Relaxed structures: R-3 Y6WO12(10-11) on R-3c AlF3(0001)

2 cells of Y6WO12(10-11) on 4 of AlF3(0001), with [10-1-2] along [1-100]; the film is strained by −0.7% and −1.5% in the plane and +1.1% along its normal. The learned potential PET-MAD placed the film on the substrate, for up to three pairs of terminations. DFT then relaxed up to 6 Å on each side of the interface, with the rest of the substrate held and the rest of the film rigid, and the same atoms of each slab alone.

The interface (36 Al, 108 F, 72 O, 6 W and 36 Y atoms), relaxed in r2SCAN+rVV10:
258
Lattice="-7.1927 -4.1527 0 4.7951 -8.3054 0 0 0 53.76" pbc="T T F"
F 2.424 -6.735 7.205
F 0.027 -2.582 7.205
Al 2.452 -6.866 8.83
Al 0.054 -2.714 8.83
F -1.604 -10.5 9.482
F -4.001 -6.348 9.482
F -3.897 -9.733 9.631
F 1.041 -9.726 9.553
F 3.098 -8.257 9.59
F 0.938 -6.662 9.598
F -6.295 -5.58 9.631
F -1.356 -5.573 9.553
F 0.7 -4.105 9.59
F -1.46 -2.51 9.598
Al 2.319 -9.668 10.628
Al -0.079 -5.516 10.628
Al -2.411 -9.765 10.732
Al -4.809 -5.612 10.732
F -2.954 -11.094 11.739
F -0.968 -9.345 11.665
F -3.328 -8.533 11.662
F 1.491 -8.493 11.743
F -5.352 -6.941 11.739
F -0.512 -6.893 11.703
F 1.435 -5.284 11.677
F -3.366 -5.192 11.665
F -5.726 -4.38 11.662
F -0.906 -4.34 11.743
F -2.909 -2.741 11.703
F -0.963 -1.131 11.677
Al 0.009 -8.269 12.735
Al 2.387 -4.186 12.744
Al -2.388 -4.117 12.735
Al -0.01 -0.033 12.744
F -1.446 -11.362 13.771
F 0.466 -9.684 13.768
F 3.354 -8.067 13.806
F -1.442 -8.03 13.787
F -3.843 -7.209 13.771
F 0.946 -7.163 13.803
F 2.913 -5.56 13.761
F -1.932 -5.532 13.768
F -3.839 -3.878 13.787
F 0.956 -3.914 13.806
F -1.452 -3.01 13.803
F 0.515 -1.407 13.761
Al -2.398 -6.921 14.83
Al 2.398 -6.921 14.83
Al -4.795 -2.768 14.83
Al 0 -2.768 14.83
F -0.957 -9.962 15.87
F -2.882 -8.305 15.87
F 1.913 -8.305 15.87
F -0.957 -6.649 15.87
F 3.839 -6.649 15.87
F -3.354 -5.809 15.87
F 1.441 -5.809 15.87
F -5.28 -4.153 15.87
F -0.485 -4.153 15.87
F -3.354 -2.496 15.87
F 1.441 -2.496 15.87
F -0.957 -1.657 15.87
Al -2.398 -9.69 16.91
Al -4.795 -5.537 16.91
Al 0 -5.537 16.91
Al -2.398 -1.384 16.91
F -1.913 -11.074 17.95
F -3.839 -9.417 17.95
F 0.956 -9.417 17.95
F -1.441 -8.578 17.95
F 3.354 -8.578 17.95
F -4.311 -6.921 17.95
F 0.484 -6.921 17.95
F -6.236 -5.264 17.95
F -1.441 -5.264 17.95
F -3.839 -4.425 17.95
F 0.956 -4.425 17.95
F -1.913 -2.768 17.95
Al 0 -8.305 18.99
Al -2.398 -4.153 18.99
Al 2.398 -4.153 18.99
Al 0 0 18.99
F -0.485 -9.69 20.03
F -3.354 -8.033 20.03
F 1.441 -8.033 20.03
F -0.957 -7.194 20.03
F 3.839 -7.194 20.03
F -2.882 -5.537 20.03
F 1.913 -5.537 20.03
F -5.752 -3.88 20.03
F -0.957 -3.88 20.03
F -3.354 -3.041 20.03
F 1.441 -3.041 20.03
F -0.485 -1.384 20.03
Al -2.398 -6.921 21.07
Al 2.398 -6.921 21.07
Al -4.795 -2.768 21.07
Al 0 -2.768 21.07
F -1.45 -10.798 22.089
F -3.847 -9.921 22.086
F 0.947 -9.933 22.069
F -1.908 -8.313 22.1
F 2.884 -8.303 22.102
F -3.845 -6.65 22.136
F 0.978 -6.682 22.127
F -1.425 -5.862 22.134
F 0.448 -4.17 22.103
F -4.304 -4.146 22.116
F -1.437 -2.484 22.125
F 0.956 -1.658 22.149
Al -2.405 -9.681 23.132
Al 2.371 -9.683 23.133
Al 0.036 -5.602 23.184
Al -4.787 -5.506 23.183
F -2.933 -11.07 24.117
F -2.974 -2.81 24.092
F -0.998 -9.474 24.215
F 1.43 -8.642 24.213
F -3.288 -8.531 24.224
F -3.321 -5.287 24.193
F 1.455 -5.107 24.151
F -0.969 -4.555 24.198
F -5.699 -4.3 24.234
F -1.008 -1.038 24.19
F -0.39 -6.992 24.264
F -5.309 -6.837 24.286
Al -2.358 -4.083 25.146
Al -2.407 -12.411 25.177
Al -4.685 -8.204 25.234
Al 0.017 -8.492 25.312
F -1.313 -2.952 25.918
F 0.453 -1.257 26.21
F 0.372 -9.957 26.267
F 1.061 -7.476 26.383
F 2.35 -5.314 26.359
F -2.769 -11.45 26.531
F -1.17 -8.017 26.547
F -3.985 -7.206 26.496
F -3.336 -4.379 26.5
F -0.92 -5.523 26.899
F 2.8 -9.297 27.188
F 0.72 -3.389 27.241
Al -0.577 -2.189 27.466
Al -0.056 -6.834 27.649
O -1.693 -3.285 28.439
Y -3.712 -2.267 28.377
Y 2.305 -4.339 28.457
O -3.195 -9.764 28.699
Y 3.28 -7.639 28.749
O 1.327 -6.441 28.715
Y -2.679 -5.441 28.685
O -0.008 -1.116 28.862
O -1.114 -7.064 29.021
O -4.349 -4.222 28.952
O -3.708 -7.197 29.832
O 2.231 -9.404 29.918
O -0.385 -10.253 30.043
Y -1.999 -8.779 30.177
O 0.882 -4.054 30.173
Y -0.815 -2.615 30.375
Y -5.814 -4.061 30.468
Y 0.12 -6.021 30.747
O -1.915 -4.845 30.814
O 4.041 -7.19 30.894
O -0.341 -7.941 31.571
O 0.862 -1.69 31.572
Y 1.049 -9.653 31.744
Y -4.855 -7.564 31.762
O -4.122 -3.727 32.124
O 1.887 -5.776 32.174
O -2.881 -9.045 32.354
O -1.689 -2.8 32.518
W 3.533 -6.671 32.663
W -2.489 -4.545 32.685
O 2.679 -8.374 32.911
O -3.282 -6.282 32.894
O -0.82 -5.409 33.124
O -2.035 -11.583 33.262
Y -1.265 -7.733 33.569
Y -0.047 -1.455 33.584
O 0.179 -9.435 33.77
O 1.378 -3.206 33.77
O 3.022 -6.316 34.524
O -2.972 -4.239 34.524
Y 0.947 -5.138 34.658
Y -5.047 -3.061 34.658
Y 1.79 -8.558 35.113
Y -4.204 -6.482 35.113
O 0.181 -7.123 35.243
O -5.813 -5.047 35.243
O -2.449 -7.796 35.391
O -1.25 -1.567 35.391
O 1.008 -10.329 36.254
O 2.207 -4.1 36.254
O -1.623 -11.005 36.403
O -0.424 -4.776 36.403
Y -3.233 -9.57 36.53
Y -2.034 -3.341 36.53
Y -1.19 -6.761 36.987
Y 0.009 -0.532 36.987
O 2.728 -7.662 37.121
O -3.266 -5.586 37.121
O -1.624 -8.693 37.875
O -0.426 -2.464 37.875
Y -0.182 -10.412 38.08
Y 1.016 -4.183 38.08
O 0.59 -6.492 38.504
O -5.404 -4.416 38.504
O 3.041 -5.621 38.775
O -2.952 -3.545 38.775
W 2.238 -7.356 38.979
W -3.756 -5.279 38.979
O 1.431 -9.092 39.186
O -4.563 -7.016 39.186
O 3.886 -8.217 39.454
O -2.108 -6.141 39.454
Y -2.537 -8.452 39.879
Y -1.338 -2.223 39.879
O -1.097 -10.172 40.084
O 0.102 -3.943 40.084
O 1.746 -7.052 40.838
O -4.247 -4.976 40.838
Y -0.329 -5.874 40.973
Y -6.323 -3.798 40.973
Y 0.517 -9.383 41.408
Y 1.716 -3.154 41.408
O -1.037 -7.882 41.531
O 0.162 -1.653 41.531
O -3.702 -8.587 41.694
O -2.503 -2.358 41.694
O -0.325 -11.08 42.587
O 0.873 -4.85 42.587
O 4.264 -7.622 42.803
O -1.729 -5.546 42.803
Y 2.62 -6.164 42.861
Y -3.373 -4.088 42.861
Y -2.336 -7.6 43.242
Y -1.138 -1.371 43.242
O 1.612 -8.445 43.362
O -4.381 -6.368 43.362
O -3.104 -9.355 44.261
O -1.905 -3.126 44.261
Y -1.651 -11.21 44.707
Y -0.452 -4.981 44.707
O -0.743 -7.336 44.908
O 0.455 -1.107 44.908
W 0.91 -8.229 45.046
W -5.084 -6.153 45.046
O 1.629 -6.396 45.114
O -4.365 -4.32 45.114
O 0.05 -9.841 45.159
O 1.249 -3.612 45.159
Y -4.015 -9.25 46.156
O 2.1 -8.863 46.24
O -3.894 -6.787 46.24
Y -2.816 -3.021 46.156
O -2.612 -10.652 46.54
O -1.413 -4.423 46.54

The strained slab of R-3 Y6WO12(10-11) alone (72 O, 6 W and 36 Y atoms), relaxed in r2SCAN+rVV10:
114
Lattice="-7.1927 -4.1527 0 4.7951 -8.3054 0 0 0 32" pbc="T T F"
O -3.098 -9.756 6.897
O -1.902 -3.527 6.896
Y 2.259 -4.502 7.018
Y -3.738 -2.426 7.021
O 1.541 -6.425 7.418
O -4.454 -4.348 7.426
Y 3.337 -7.62 7.534
Y -2.658 -5.543 7.537
O -1.162 -7.075 7.582
O 0.037 -0.846 7.583
O 2.219 -9.481 8.381
O -3.774 -7.405 8.382
O -0.346 -10.311 8.623
Y -1.951 -8.798 8.636
O 0.854 -4.083 8.62
Y -0.752 -2.57 8.635
Y 0.172 -6.147 9.106
Y -5.825 -4.068 9.113
O -3.089 -11.157 9.438
O -1.886 -4.928 9.439
O -0.345 -7.986 10.109
O 0.852 -1.759 10.109
Y 1.09 -9.682 10.325
Y -4.905 -7.606 10.324
O 1.877 -5.782 10.731
O -4.117 -3.706 10.732
O -2.884 -9.029 10.975
O -1.686 -2.799 10.974
W 3.537 -6.61 11.27
W -2.457 -4.534 11.27
O 2.693 -8.351 11.427
O -3.301 -6.275 11.425
O -2.041 -11.613 11.796
O -0.843 -5.382 11.8
Y -1.26 -7.708 12.11
Y -0.062 -1.48 12.11
O 0.18 -9.433 12.334
O 1.378 -3.204 12.334
O 3.023 -6.314 13.088
O -2.971 -4.237 13.088
Y 0.947 -5.136 13.223
Y -5.047 -3.059 13.223
Y 1.791 -8.556 13.677
Y -4.203 -6.48 13.677
O 0.182 -7.121 13.807
O -5.812 -5.045 13.807
O -2.448 -7.794 13.955
O -1.25 -1.565 13.955
O 1.009 -10.327 14.818
O 2.208 -4.098 14.818
O -1.622 -11.003 14.967
O -0.423 -4.774 14.967
Y -3.232 -9.568 15.094
Y -2.033 -3.339 15.094
Y -1.189 -6.759 15.551
Y 0.01 -0.53 15.551
O 2.729 -7.66 15.685
O -3.265 -5.584 15.685
O -1.624 -8.691 16.439
O -0.425 -2.462 16.439
Y -0.182 -10.41 16.643
Y 1.017 -4.181 16.643
O 0.591 -6.49 17.068
O -5.403 -4.414 17.068
O 3.042 -5.619 17.339
O -2.952 -3.543 17.339
W 2.239 -7.354 17.543
W -3.755 -5.277 17.543
O 1.432 -9.09 17.75
O -4.562 -7.014 17.75
O 3.887 -8.215 18.018
O -2.107 -6.139 18.018
Y -2.536 -8.45 18.443
Y -1.337 -2.221 18.443
O -1.096 -10.17 18.648
O 0.103 -3.941 18.648
O 1.747 -7.05 19.402
O -4.247 -4.974 19.402
Y -0.328 -5.872 19.537
Y -6.322 -3.796 19.537
Y 0.518 -9.381 19.972
Y 1.716 -3.152 19.972
O -1.036 -7.88 20.095
O 0.163 -1.651 20.095
O -3.701 -8.585 20.258
O -2.502 -2.356 20.258
O -0.324 -11.078 21.151
O 0.874 -4.849 21.151
O 4.265 -7.62 21.367
Y 2.621 -6.162 21.425
O -1.729 -5.544 21.367
Y -3.373 -4.086 21.425
Y -2.336 -7.599 21.806
Y -1.137 -1.37 21.806
O 1.613 -8.443 21.926
O -4.381 -6.366 21.926
O -3.103 -9.353 22.825
O -1.905 -3.124 22.825
Y -1.65 -11.208 23.271
Y -0.451 -4.979 23.271
O -0.743 -7.334 23.472
O 0.456 -1.105 23.472
W 0.911 -8.227 23.61
W -5.083 -6.151 23.61
O 0.051 -9.839 23.723
O 1.63 -6.394 23.678
O -4.364 -4.318 23.678
O 1.25 -3.61 23.723
Y -4.014 -9.249 24.72
Y -2.816 -3.02 24.72
O 2.101 -8.861 24.804
O -3.893 -6.785 24.804
O -2.611 -10.65 25.104
O -1.412 -4.421 25.104

The interface (36 Al, 108 F, 72 O, 6 W and 36 Y atoms), relaxed in r2SCAN+rVV10:
258
Lattice="-7.1927 -4.1527 0 4.7951 -8.3054 0 0 0 53.76" pbc="T T F"
F 2.424 -6.735 7.334
F 0.027 -2.582 7.334
Al 2.452 -6.866 8.959
Al 0.054 -2.714 8.959
F -1.604 -10.5 9.611
F -4.001 -6.348 9.611
F 1.041 -9.726 9.681
F 3.098 -8.257 9.719
F 0.938 -6.662 9.727
F -1.356 -5.573 9.681
F 0.7 -4.105 9.719
F -1.46 -2.51 9.727
F -3.897 -9.733 9.76
F -6.295 -5.58 9.76
Al 2.319 -9.668 10.757
Al -0.079 -5.516 10.757
Al -2.411 -9.765 10.861
Al -4.809 -5.612 10.861
F -0.968 -9.345 11.794
F -3.328 -8.533 11.791
F -0.512 -6.893 11.831
F 1.435 -5.284 11.806
F -3.366 -5.192 11.794
F -5.726 -4.38 11.791
F -2.909 -2.741 11.831
F -0.963 -1.131 11.806
F -2.954 -11.094 11.868
F 1.491 -8.493 11.872
F -5.352 -6.941 11.868
F -0.906 -4.34 11.872
Al 0.009 -8.269 12.863
Al 2.387 -4.186 12.872
Al -2.388 -4.117 12.863
Al -0.01 -0.033 12.872
F -1.446 -11.362 13.9
F 0.466 -9.684 13.897
F 3.354 -8.067 13.935
F -1.442 -8.03 13.915
F -3.843 -7.209 13.9
F 0.946 -7.163 13.932
F 2.913 -5.56 13.89
F -1.932 -5.532 13.897
F -3.839 -3.878 13.915
F 0.956 -3.914 13.935
F -1.452 -3.01 13.932
F 0.515 -1.407 13.89
Al -2.398 -6.921 14.959
Al 2.398 -6.921 14.959
Al -4.795 -2.768 14.959
Al 0 -2.768 14.959
F -0.957 -9.962 15.999
F -2.882 -8.305 15.999
F 1.913 -8.305 15.999
F -0.957 -6.649 15.999
F 3.839 -6.649 15.999
F -3.354 -5.809 15.999
F 1.441 -5.809 15.999
F -5.28 -4.153 15.999
F -0.485 -4.153 15.999
F -3.354 -2.496 15.999
F 1.441 -2.496 15.999
F -0.957 -1.657 15.999
Al -2.398 -9.69 17.039
Al -4.795 -5.537 17.039
Al 0 -5.537 17.039
Al -2.398 -1.384 17.039
F -1.913 -11.074 18.079
F -3.839 -9.417 18.079
F 0.956 -9.417 18.079
F -1.441 -8.578 18.079
F 3.354 -8.578 18.079
F -4.311 -6.921 18.079
F 0.484 -6.921 18.079
F -6.236 -5.264 18.079
F -1.441 -5.264 18.079
F -3.839 -4.425 18.079
F 0.956 -4.425 18.079
F -1.913 -2.768 18.079
Al 0 -8.305 19.119
Al -2.398 -4.153 19.119
Al 2.398 -4.153 19.119
Al 0 0 19.119
F -0.485 -9.69 20.159
F -3.354 -8.033 20.159
F 1.441 -8.033 20.159
F -0.957 -7.194 20.159
F 3.839 -7.194 20.159
F -2.882 -5.537 20.159
F 1.913 -5.537 20.159
F -5.752 -3.88 20.159
F -0.957 -3.88 20.159
F -3.354 -3.041 20.159
F 1.441 -3.041 20.159
F -0.485 -1.384 20.159
Al -2.398 -6.921 21.199
Al 2.398 -6.921 21.199
Al -4.795 -2.768 21.199
Al 0 -2.768 21.199
F -3.856 -9.929 22.204
F 0.954 -9.928 22.205
F -1.901 -8.301 22.231
F 2.891 -8.302 22.227
F -1.448 -5.783 22.245
F 0.491 -4.168 22.214
F -1.46 -2.519 22.19
F -1.425 -10.772 22.251
F 0.957 -6.663 22.276
F -3.803 -6.631 22.316
F -4.316 -4.163 22.274
F 0.975 -1.703 22.268
Al -2.386 -1.401 23.227
Al -2.434 -9.673 23.277
Al -4.794 -5.555 23.348
Al -0.007 -5.517 23.279
F -2.93 -11.106 24.206
F -2.937 -2.805 24.197
F 1.443 -8.617 24.307
F -3.401 -8.54 24.265
F -0.59 -6.9 24.337
F 1.381 -5.217 24.336
F -5.787 -4.47 24.315
F -0.936 -4.306 24.282
F -0.955 -1.164 24.256
F -1.036 -9.347 24.387
F -5.27 -6.909 24.459
F -3.415 -5.199 24.548
Al 0.048 -8.277 25.296
Al 4.759 -8.286 25.318
Al -2.316 -4.052 25.339
Al 2.409 -4.195 25.446
F 2.957 -5.756 26.133
F 3.196 -8.142 26.217
F -1.516 -11.427 26.323
F 0.824 -7.017 26.276
F 0.159 -1.474 26.439
F -2.411 -2.772 26.523
F 0.056 -9.352 26.635
F -3.754 -7.475 26.587
F -1.684 -5.111 26.558
F 1.126 -4.094 26.762
Al 2.328 -7.024 27.272
Al 0.118 -1.352 28.182
F -2.547 -12.151 28.392
O 1.786 -8.208 28.424
Y 1.311 -10.267 28.493
O -5.497 -5.898 28.647
O 2.792 -5.902 28.579
Y -4.654 -7.861 28.677
F -0.362 -6.583 28.67
Y -1.115 -4.578 28.766
O -3.14 -4.067 28.781
O -1.123 -2.101 29.147
O -2.477 -8.059 29.41
Y -2.458 -10.312 29.579
O -0.409 -10.867 29.858
O 0.813 -4.517 29.861
Y 1.306 -6.892 30.116
Y -4.481 -4.774 30.231
O 3.634 -7.645 30.841
O -2.071 -5.588 30.755
O 1.763 -9.48 30.898
O -4.236 -7.15 31.039
W -2.341 -7.377 31.174
O 0.688 -1.31 31.332
W -1.218 -1.23 31.303
O -0.437 -7.702 31.403
O -2.42 -9.341 31.657
O -1.242 -3.022 31.793
Y -0.2 -10.085 32.036
Y 0.951 -3.839 31.971
O 1.684 -5.957 32.146
O -4.258 -3.884 32.225
O 3.573 -8.957 33.072
O -2.373 -6.887 33.052
Y 3.586 -6.527 33.113
Y -2.368 -4.498 33.159
Y 0.16 -6.92 33.578
Y -5.82 -4.848 33.593
O -1.489 -11.05 33.704
O -0.267 -4.817 33.719
O 0.417 -9.102 33.865
O 1.616 -2.873 33.865
O 2.081 -7.134 34.728
O -3.913 -5.057 34.728
O -3.211 -9.346 34.877
O -2.012 -3.117 34.877
Y 2.346 -9.311 35.004
Y -3.648 -7.234 35.004
Y -1.108 -9.675 35.461
Y 0.09 -3.446 35.461
O -1.088 -7.29 35.595
O 0.111 -1.061 35.595
O 0.782 -10.265 36.349
O 1.981 -4.036 36.349
Y 2.748 -6.144 36.553
Y -3.246 -4.068 36.553
O -2.231 -11.083 36.978
O -1.032 -4.854 36.978
O 2.981 -8.617 37.249
O -3.013 -6.541 37.249
W -1.109 -6.712 37.453
W 0.09 -0.483 37.453
O 0.799 -6.881 37.66
O -5.195 -4.805 37.66
O -1.187 -8.57 37.928
O 0.012 -2.341 37.928
Y 1.029 -9.354 38.352
Y -4.965 -7.278 38.352
O 2.998 -5.232 38.558
O -2.996 -3.156 38.558
O -2.325 -12.364 39.312
O -1.126 -6.135 39.312
Y -2.307 -9.977 39.447
Y -1.108 -3.748 39.447
Y 1.433 -6.189 39.901
Y -4.561 -4.113 39.901
O -0.205 -10.307 40.031
O 0.994 -4.078 40.031
O 1.693 -8.366 40.179
O -4.301 -6.289 40.179
O 3.357 -6.397 41.043
O -2.637 -4.321 41.043
O -1.935 -8.61 41.191
O -0.737 -2.381 41.191
Y 3.621 -8.574 41.318
Y -2.373 -6.498 41.318
Y 0.19 -8.95 41.781
O 0.173 -6.55 41.849
O -5.821 -4.474 41.849
Y 1.389 -2.721 41.781
O 2.075 -9.508 42.744
O -3.919 -7.431 42.744
Y -3.221 -9.521 42.842
Y -2.022 -3.292 42.842
O -1.018 -10.323 43.277
O 0.18 -4.094 43.277
O 4.25 -7.927 43.524
O -1.744 -5.851 43.524
W 0.113 -6.056 43.714
W -5.881 -3.979 43.714
O 2.057 -6.12 43.853
O -3.937 -4.044 43.853
O 0.064 -7.892 44.138
O -5.93 -5.815 44.138
Y 2.354 -8.598 44.904
Y -3.64 -6.522 44.904
O -2.958 -8.705 45.057
O -1.76 -2.475 45.057
Y -0.989 -9.462 45.363
Y 0.21 -3.233 45.363
O 0.215 -5.47 45.515
O -5.779 -3.394 45.515
Y 2.48 -5.477 46.025
Y -3.514 -3.401 46.025
O 0.877 -9.55 46.291
O -5.117 -7.473 46.291
O 3.168 -7.354 46.388
O -2.825 -5.278 46.388

The strained slab of R-3 Y6WO12(10-11) alone (72 O, 6 W and 36 Y atoms), relaxed in r2SCAN+rVV10:
114
Lattice="-7.1927 -4.1527 0 4.7951 -8.3054 0 0 0 32" pbc="T T F"
O 0.595 -8.127 7.093
O -5.398 -6.051 7.093
O 2.889 -5.941 7.163
O -3.105 -3.864 7.163
Y 1.289 -10.009 7.422
Y -4.705 -7.933 7.422
O -2.444 -7.941 7.932
O -1.245 -1.712 7.932
Y -2.432 -10.181 8.072
Y -1.234 -3.952 8.072
O -0.462 -10.938 8.404
O 0.737 -4.709 8.404
Y 1.419 -6.876 8.551
Y -4.575 -4.8 8.551
O 3.721 -7.603 9.313
O -2.274 -5.526 9.312
O 1.718 -9.381 9.609
O -4.276 -7.305 9.61
W -2.336 -7.36 9.737
W -1.137 -1.131 9.737
O -0.479 -7.575 9.928
O 0.72 -1.347 9.929
O -2.405 -9.323 10.172
O -1.207 -3.095 10.172
Y -0.208 -10.118 10.611
Y 0.99 -3.889 10.611
O 1.702 -5.98 10.707
O -4.292 -3.904 10.707
O 3.596 -8.935 11.603
O -2.397 -6.858 11.603
Y 3.585 -6.539 11.678
Y -2.409 -4.462 11.678
Y 0.159 -6.915 12.121
Y -5.835 -4.839 12.121
O -1.485 -11.037 12.264
O -0.287 -4.808 12.264
O 0.409 -9.089 12.414
O 1.608 -2.86 12.414
O 2.073 -7.12 13.277
O -3.921 -5.044 13.277
O -3.219 -9.333 13.426
O -2.02 -3.104 13.426
Y 2.338 -9.297 13.553
Y -3.656 -7.221 13.553
Y -1.116 -9.662 14.01
Y 0.083 -3.433 14.01
O -1.096 -7.276 14.144
O 0.102 -1.047 14.144
O 0.774 -10.252 14.897
O 1.973 -4.022 14.897
Y 2.74 -6.131 15.102
Y -3.254 -4.054 15.102
O -2.239 -11.069 15.526
O -1.04 -4.84 15.526
O 2.973 -8.603 15.798
O -3.021 -6.527 15.798
W -1.117 -6.699 16.001
W 0.082 -0.47 16.001
O 0.791 -6.868 16.208
O -5.203 -4.791 16.208
O -1.195 -8.557 16.477
O 0.004 -2.328 16.477
Y 1.021 -9.341 16.901
Y -4.973 -7.264 16.901
O 2.99 -5.219 17.106
O -3.004 -3.142 17.106
O -2.333 -12.35 17.861
O -1.134 -6.121 17.861
Y -2.315 -9.964 17.995
Y -1.116 -3.735 17.995
Y 1.424 -6.176 18.45
Y -4.569 -4.099 18.45
O -0.213 -10.293 18.579
O 0.986 -4.064 18.579
O 1.685 -8.352 18.728
O -4.309 -6.276 18.728
O 3.349 -6.384 19.591
O -2.645 -4.308 19.591
O -1.943 -8.596 19.74
O -0.745 -2.367 19.74
Y 3.613 -8.56 19.867
Y -2.381 -6.484 19.867
Y 0.182 -8.936 20.33
Y 1.381 -2.707 20.33
O 0.165 -6.537 20.398
O -5.829 -4.46 20.398
O 2.067 -9.494 21.292
O -3.927 -7.418 21.292
Y -3.229 -9.508 21.39
Y -2.03 -3.279 21.39
O -1.026 -10.309 21.826
O 0.172 -4.08 21.826
O 4.242 -7.913 22.073
O -1.752 -5.837 22.073
W 0.105 -6.042 22.262
W -5.889 -3.966 22.262
O 2.049 -6.107 22.401
O -3.945 -4.03 22.401
O 0.056 -7.878 22.686
O -5.938 -5.802 22.686
Y 2.346 -8.585 23.453
Y -3.648 -6.508 23.453
O -2.966 -8.691 23.605
O -1.768 -2.462 23.605
Y -0.997 -9.449 23.912
Y 0.202 -3.22 23.912
O 0.207 -5.456 24.063
O -5.787 -3.38 24.063
Y 2.472 -5.464 24.574
Y -3.522 -3.387 24.574
O 0.869 -9.536 24.839
O -5.125 -7.46 24.839
O 3.16 -7.34 24.936
O -2.833 -5.264 24.936
